Relaxed structures: Immm Sr2PdO3(001) on F-43m GaAs(111)B

4 cells of Sr2PdO3(001) on 4 of GaAs(111)B, with [210] along [10-1]; the film is strained by +0.1% and −1.7% in the plane and +0.6% along its normal. The learned potential PET-MAD placed the film on the substrate, for up to three pairs of terminations. DFT then relaxed up to 6 Å on each side of the interface, with the rest of the substrate held and the rest of the film rigid, and the same atoms of each slab alone.

The interface (28 As, 28 Ga, 48 O, 16 Pd and 32 Sr atoms), relaxed in r2SCAN+rVV10:
152
Lattice="7.9899 0 0 -3.9949 6.9194 0 0 0 60.48" pbc="T T F"
Ga 3.992 2.481 7.089
Ga -2.154 5.673 7.09
Ga 2.153 5.671 7.085
As -0.003 0.291 7.173
As -1.746 3.308 7.172
As 1.741 3.31 7.17
As 0 6.915 7.233
Ga 0.002 0.004 9.654
Ga -1.991 3.454 9.654
Ga 1.993 3.455 9.652
Ga 0.003 6.918 9.729
As 1.993 1.155 10.519
As 6.001 1.155 10.52
As 0.002 4.604 10.519
As 3.996 4.611 10.509
Ga 1.998 1.153 12.956
Ga 5.992 1.153 12.956
Ga 0 4.613 12.956
Ga 3.995 4.613 12.956
As 0 2.307 13.771
As 3.995 2.307 13.771
As -1.998 5.766 13.771
As 1.998 5.766 13.771
Ga 0 2.307 16.218
Ga 3.995 2.307 16.218
Ga -1.998 5.766 16.218
Ga 1.998 5.766 16.218
As 0 0 17.033
As 3.995 0 17.033
As -1.997 3.46 17.033
As 1.997 3.46 17.033
Ga 0 0 19.479
Ga 3.995 0 19.479
Ga -1.997 3.46 19.479
Ga 1.997 3.46 19.479
As 1.998 1.153 20.295
As 5.992 1.153 20.295
As 0 4.613 20.295
As 3.995 4.613 20.295
Ga 1.998 1.153 22.741
Ga 5.992 1.153 22.741
Ga 0 4.613 22.741
Ga 3.995 4.613 22.741
As -0.007 2.311 23.516
As 4 2.312 23.495
As -1.999 5.759 23.495
As 1.997 5.765 23.717
Ga -0.11 2.369 25.94
Ga 4.101 2.388 25.901
Ga -2.015 5.633 25.901
Ga 1.999 5.764 26.306
As 3.87 0.072 26.802
As 0.126 0.067 26.861
As 2.001 3.315 26.863
As 5.988 3.462 27.032
Ga 2.052 1.117 28.174
O 2.197 1.034 29.982
Sr 4.832 1.958 30.122
O -0.721 2.717 30.146
O 4.22 4.474 30.138
Sr -1.283 5.202 30.121
O 1.182 6.227 30.126
Sr 7.619 0.063 30.217
Sr 1.75 3.737 30.221
O 3.267 2.712 32.003
O -2.722 6.184 31.994
Pd 2.202 1.027 32.123
O 6.225 1.01 32.082
O 0.234 4.471 32.093
Pd 1.176 6.232 32.144
Pd -0.753 2.733 32.152
Pd 4.215 4.479 32.152
Sr 7.701 0.14 34.005
Sr 4.735 1.891 33.997
Sr 1.726 3.628 34.006
Sr -1.275 5.323 33.997
O 2.214 1.018 34.131
O -0.774 2.743 34.214
O 4.213 4.481 34.207
O 1.204 6.218 34.206
O 7.712 0.153 36.478
O 4.715 1.883 36.478
O 1.719 3.612 36.478
O -1.277 5.342 36.478
Sr 2.218 1.018 36.64
Sr -0.778 2.748 36.64
Sr 4.216 4.478 36.64
Sr 1.22 6.208 36.64
O 3.716 0.152 38.532
Pd 7.71 0.153 38.533
O 0.719 1.882 38.532
Pd 4.713 1.883 38.533
Pd 1.717 3.613 38.533
O 5.713 3.612 38.532
Pd -1.279 5.343 38.533
O 2.717 5.342 38.532
Sr 2.217 1.018 40.425
Sr -0.779 2.748 40.425
Sr 4.215 4.478 40.425
Sr 1.219 6.207 40.425
O 7.711 0.152 40.587
O 4.715 1.882 40.587
O 1.718 3.612 40.587
O -1.278 5.342 40.587
O 2.219 1.018 42.905
O -0.778 2.747 42.905
O 4.216 4.477 42.905
O 1.22 6.207 42.905
Sr 7.711 0.153 43.068
Sr 4.715 1.883 43.068
Sr 1.719 3.613 43.068
Sr -1.277 5.343 43.068
Pd 2.217 1.018 44.96
O 6.212 1.017 44.959
Pd -0.78 2.748 44.96
O 3.216 2.747 44.959
O 0.22 4.477 44.959
Pd 4.214 4.478 44.96
O -2.776 6.207 44.959
Pd 1.218 6.207 44.96
Sr 7.71 0.153 46.852
Sr 4.714 1.883 46.852
Sr 1.718 3.613 46.852
Sr -1.278 5.343 46.852
O 2.218 1.018 47.014
O -0.778 2.747 47.014
O 4.215 4.477 47.014
O 1.219 6.207 47.014
O 7.711 0.152 49.309
O 4.715 1.882 49.309
O 1.719 3.612 49.309
O -1.277 5.341 49.309
Sr 2.216 1.02 49.488
Sr -0.78 2.749 49.488
Sr 4.214 4.479 49.488
Sr 1.217 6.209 49.488
O 3.711 0.155 51.434
Pd 7.711 0.152 51.361
O 0.715 1.885 51.434
Pd 4.714 1.882 51.361
Pd 1.718 3.612 51.361
O 5.709 3.615 51.434
Pd -1.278 5.341 51.361
O 2.713 5.345 51.434
Sr 2.214 1.02 53.268
Sr -0.782 2.75 53.268
Sr 4.212 4.48 53.268
Sr 1.215 6.21 53.268
O 7.712 0.153 53.401
O 4.716 1.883 53.401
O 1.72 3.613 53.401
O -1.277 5.343 53.401

The strained slab of Immm Sr2PdO3(001) alone (48 O, 16 Pd and 32 Sr atoms), relaxed in r2SCAN+rVV10:
96
Lattice="7.9899 0 0 -3.9949 6.9194 0 0 0 38.4" pbc="T T F"
O 2.215 1.021 7.534
O -0.782 2.75 7.533
O 4.211 4.479 7.534
O 1.215 6.209 7.534
Sr 7.732 0.141 7.697
Sr 4.734 1.871 7.699
Sr 1.737 3.602 7.7
Sr -1.258 5.33 7.698
O 6.28 0.979 9.539
O 3.277 2.713 9.544
O 0.277 4.445 9.544
O -2.712 6.17 9.539
Pd 2.203 1.026 9.575
Pd -0.793 2.755 9.575
Pd 4.201 4.486 9.575
Pd 1.205 6.216 9.575
Sr 7.728 0.143 11.47
Sr 4.732 1.873 11.47
Sr 1.734 3.603 11.47
Sr -1.261 5.333 11.469
O 2.215 1.019 11.636
O -0.782 2.748 11.637
O 4.212 4.479 11.636
O 1.217 6.21 11.637
O 7.716 0.15 13.934
O 4.719 1.88 13.934
O 1.723 3.61 13.934
O -1.273 5.34 13.934
Sr 2.222 1.016 14.097
Sr -0.774 2.746 14.097
Sr 4.22 4.476 14.097
Sr 1.224 6.205 14.097
O 3.72 0.15 15.988
Pd 7.714 0.151 15.99
O 0.723 1.88 15.988
Pd 4.717 1.881 15.99
Pd 1.721 3.61 15.99
O 5.717 3.61 15.988
Pd -1.275 5.34 15.99
O 2.721 5.339 15.988
Sr 2.221 1.016 17.881
Sr -0.775 2.745 17.881
Sr 4.219 4.475 17.881
Sr 1.223 6.205 17.881
O 7.715 0.15 18.044
O 4.719 1.88 18.044
O 1.722 3.61 18.044
O -1.274 5.34 18.044
O 2.223 1.015 20.361
O -0.774 2.745 20.361
O 4.22 4.475 20.361
O 1.224 6.205 20.361
Sr 7.715 0.151 20.524
Sr 4.719 1.881 20.524
Sr 1.723 3.611 20.524
Sr -1.273 5.341 20.524
Pd 2.221 1.016 22.417
O 6.216 1.015 22.416
Pd -0.776 2.745 22.417
O 3.22 2.745 22.416
O 0.224 4.474 22.416
Pd 4.218 4.475 22.417
O -2.772 6.204 22.416
Pd 1.222 6.205 22.417
Sr 7.714 0.151 24.308
Sr 4.718 1.881 24.308
Sr 1.722 3.61 24.308
Sr -1.274 5.34 24.308
O 2.222 1.015 24.471
O -0.774 2.745 24.471
O 4.219 4.475 24.471
O 1.223 6.205 24.471
O 7.715 0.15 26.766
O 4.719 1.879 26.766
O 1.723 3.609 26.766
O -1.273 5.339 26.766
Sr 2.22 1.017 26.944
Sr -0.776 2.747 26.944
Sr 4.218 4.477 26.944
Sr 1.221 6.207 26.944
Pd 7.715 0.15 28.817
Pd 4.718 1.879 28.817
Pd 1.722 3.609 28.817
Pd -1.274 5.339 28.817
O 3.715 0.153 28.89
O 0.719 1.883 28.89
O 5.713 3.613 28.89
O 2.717 5.343 28.89
Sr 2.218 1.018 30.724
Sr -0.778 2.748 30.724
Sr 4.216 4.478 30.724
Sr 1.219 6.207 30.724
O 7.716 0.151 30.857
O 4.72 1.881 30.857
O 1.724 3.611 30.857
O -1.273 5.34 30.857

The interface (28 As, 28 Ga, 48 O, 16 Pd and 32 Sr atoms), relaxed in r2SCAN+rVV10:
152
Lattice="7.9899 0 0 -3.9949 6.9194 0 0 0 64" pbc="T T F"
As -2.003 5.761 7.571
Ga -2.003 3.704 9.129
Ga -3.782 6.794 9.138
Ga -0.223 6.79 9.14
As 5.984 1.148 9.658
Ga 1.994 3.463 10.013
As 1.994 1.129 10.277
As -0.03 4.619 10.278
As 4.017 4.624 10.281
Ga 5.992 1.155 12.375
Ga 1.997 1.166 12.699
Ga 0.011 4.606 12.699
Ga 3.985 4.607 12.702
As 0 2.307 13.433
As 3.995 2.307 13.433
As -1.998 5.766 13.433
As 1.998 5.766 13.433
Ga 0 2.307 15.88
Ga 3.995 2.307 15.88
Ga -1.998 5.766 15.88
Ga 1.998 5.766 15.88
As 0 0 16.695
As 3.995 0 16.695
As -1.997 3.46 16.695
As 1.997 3.46 16.695
Ga 0 0 19.142
Ga 3.995 0 19.142
Ga -1.997 3.46 19.142
Ga 1.997 3.46 19.142
As 1.998 1.153 19.957
As 5.992 1.153 19.957
As 0 4.613 19.957
As 3.995 4.613 19.957
Ga 1.998 1.153 22.404
Ga 5.992 1.153 22.404
Ga 0 4.613 22.404
Ga 3.995 4.613 22.404
As 0 2.307 23.219
As 3.995 2.307 23.219
As -1.998 5.766 23.219
As 1.998 5.766 23.219
Ga -0.01 2.297 25.666
Ga 3.984 2.312 25.678
Ga -2.016 5.777 25.675
Ga 2.001 5.779 25.666
As 7.979 0.006 26.456
As -1.991 3.468 26.5
As 1.968 3.477 26.486
As -0.003 6.909 26.502
Ga 7.965 0.014 28.882
Ga 3.995 0.463 28.902
Ga 5.591 3.227 28.901
Ga 2.355 3.253 28.887
As 1.912 1.136 29.928
As 3.967 4.695 29.928
As 6.055 1.117 30.012
O 7.445 0.292 33.126
O 4.444 2.025 33.134
Sr -1.059 2.871 33.13
O 1.435 3.762 33.11
O -1.533 5.477 33.111
Sr 0.957 6.37 33.133
Sr 1.955 1.165 33.177
Sr 3.943 4.613 33.176
O 3.453 0.292 35.094
Pd 7.444 0.292 35.126
O 0.434 2.034 35.086
Pd 4.446 2.025 35.132
O 5.46 3.746 35.086
Pd 1.442 3.759 35.118
Pd -1.539 5.48 35.119
O 2.408 5.507 35.085
Sr 1.944 1.162 37.006
Sr -1.05 2.892 37.007
Sr 3.941 4.623 37.005
Sr 0.944 6.353 37.008
O 7.442 0.293 37.199
O 4.444 2.028 37.204
O 1.449 3.754 37.192
O -1.552 5.484 37.193
O 1.946 1.161 39.484
O -1.05 2.89 39.484
O 3.944 4.62 39.484
O 0.947 6.35 39.484
Sr 7.439 0.296 39.646
Sr 4.443 2.026 39.646
Sr 1.447 3.756 39.646
Sr -1.55 5.486 39.646
Pd 1.944 1.161 41.539
O 5.94 1.16 41.538
Pd -1.052 2.891 41.539
O 2.944 2.89 41.538
O -0.052 4.62 41.538
Pd 3.942 4.621 41.539
O -3.049 6.35 41.538
Pd 0.946 6.351 41.539
Sr 7.438 0.296 43.431
Sr 4.442 2.026 43.431
Sr 1.446 3.756 43.431
Sr -1.551 5.486 43.431
O 1.945 1.161 43.593
O -1.051 2.89 43.593
O 3.943 4.62 43.593
O 0.947 6.35 43.593
O 7.439 0.296 45.911
O 4.443 2.025 45.911
O 1.447 3.755 45.911
O -1.549 5.485 45.911
Sr 1.946 1.161 46.074
Sr -1.05 2.891 46.074
Sr 3.943 4.621 46.074
Sr 0.947 6.351 46.074
O 3.443 0.295 47.965
Pd 7.437 0.296 47.966
O 0.447 2.025 47.965
Pd 4.441 2.026 47.966
Pd 1.445 3.756 47.966
O 5.441 3.755 47.965
Pd -1.551 5.486 47.966
O 2.444 5.485 47.965
Sr 1.945 1.161 49.858
Sr -1.051 2.891 49.858
Sr 3.942 4.621 49.858
Sr 0.946 6.351 49.858
O 7.439 0.295 50.02
O 4.442 2.025 50.02
O 1.446 3.755 50.02
O -1.55 5.485 50.02
O 1.946 1.16 52.315
O -1.05 2.89 52.315
O 3.943 4.62 52.315
O 0.947 6.349 52.315
Sr 7.437 0.298 52.494
Sr 4.441 2.027 52.494
Sr 1.444 3.757 52.494
Sr -1.552 5.487 52.494
Pd 1.945 1.16 54.367
O 5.936 1.163 54.44
Pd -1.051 2.89 54.367
O 2.939 2.893 54.44
O -0.057 4.623 54.44
Pd 3.943 4.62 54.367
Pd 0.946 6.349 54.367
O -3.053 6.353 54.44
Sr 7.435 0.298 56.274
Sr 4.439 2.028 56.274
Sr 1.442 3.758 56.274
Sr -1.554 5.488 56.274
O 1.947 1.161 56.407
O -1.05 2.891 56.407
O 3.944 4.621 56.407
O 0.948 6.351 56.407
